Relaxed surfaces of LaPaSe2 (R-3m)

Miller indices refer to the conventional cell with roughly a = 4.2 Å, c = 20.8 Å. A slab's termination, or an adsorbate's site, needn't be the most stable one. Unless it was free, the lattice is the bulk crystal's, which may come from another functional.

A (0001) slab (8 La, 8 Pa and 16 Se atoms), relaxed in r2SCAN with the first 16 atoms held:
32
Lattice="4.0806 0 0 0 14.327 0 0 0 28.1494" pbc="T T F"
Se 2.04 1.052 11.256
Se 0 4.634 11.254
Se 2.04 8.215 11.256
Se 0 11.798 11.254
La 2.04 3.427 13.135
La 0 7.009 13.135
La 2.04 10.591 13.135
La 0 14.172 13.135
Se 0 2.22 15.016
Se 2.04 5.803 15.014
Se 0 9.384 15.016
Se 2.04 12.966 15.014
Pa 2.04 1.01 16.732
Pa 0 4.599 16.732
Pa 2.04 8.173 16.732
Pa 0 11.763 16.732
Se 2.04 3.488 7.989
Se 0 7.062 7.963
Se 2.04 10.651 7.989
Se 0 14.226 7.963
Pa 0 2.236 9.551
Pa 2.04 5.86 9.557
Pa 0 9.399 9.551
Pa 2.04 13.023 9.557
Se 2.04 3.397 18.434
Se 0 6.951 18.432
Se 2.04 10.56 18.434
Se 0 14.114 18.432
La 0 2.161 20.201
La 0 9.324 20.201
La 2.04 5.76 20.259
La 2.04 12.923 20.259

A (0001) slab (8 La, 8 Pa and 16 Se atoms, net moment 0.9 μB), relaxed in r2SCAN:
32
Lattice="4.0806 0 0 0 14.327 0 0 0 30.0288" pbc="T T F"
La 2.04 10.702 8.048
La 0 7.325 8.101
Se 2.04 5.818 9.63
Se 2.04 13.138 9.717
Se 0 2.398 9.832
Se 0 9.613 9.834
Pa 2.04 1.148 11.407
Pa 0 4.788 11.412
Pa 2.04 8.271 11.402
Pa 0 11.944 11.478
Se 2.04 3.548 13.092
Se 2.04 10.643 13.132
Se 0 14.321 13.136
Se 0 7.145 13.162
La 2.04 13.073 14.943
La 0 2.361 14.984
La 2.04 5.888 15.021
La 0 9.509 15.066
Se 2.04 1.102 16.844
Se 0 4.705 16.945
Se 2.04 8.265 16.87
Se 0 11.935 16.903
Pa 0 0.017 18.632
Pa 2.04 3.424 18.617
Pa 0 7.15 18.622
Pa 2.04 10.613 18.57
Se 2.04 5.846 20.165
Se 2.04 12.974 20.185
Se 0 9.447 20.348
Se 0 2.43 20.42
La 2.04 0.921 21.955
La 0 11.895 21.985
